Relaxed structures: AgIn2 with Au on 2 of 8 Ag sites and Al on 5 of 16 In sites

The cell and atoms relaxed within their starting symmetry. The learned potential PET-MAD chose the sites of any additives.

The crystal (Ag6Al5Au2In11), relaxed in r2SCAN:
24
Lattice="8.693 -0.0564 -0.163 -3.5274 7.9504 0.0142 -3.5914 -3.4199 7.3603" pbc="T T T"
In 6.162 2.639 -0.12
Al 4.459 5.75 0.3
In 1.807 7.146 0.992
Au -0.771 0.477 1.119
In 3.289 1.547 1.36
Ag 2.413 4.366 1.575
Al 1.477 -0.594 1.795
Ag 0.011 5.6 2.624
In -2.923 4.582 2.669
Ag -2.715 1.731 2.826
In 0.227 2.723 2.773
Al -0.915 -0.258 3.692
Ag 3.688 2.971 3.872
Al 2.496 5.608 3.966
In 4.176 0.073 4.255
Au 1.507 -1.024 4.358
Al 1.549 1.569 4.995
In -0.204 4.718 5.388
In -1.82 2.119 5.501
In -3.529 4.945 5.829
Ag 2.467 3.952 6.173
Ag -0.15 0.045 6.477
In -2.855 -0.931 6.882
In -4.484 1.887 7.251
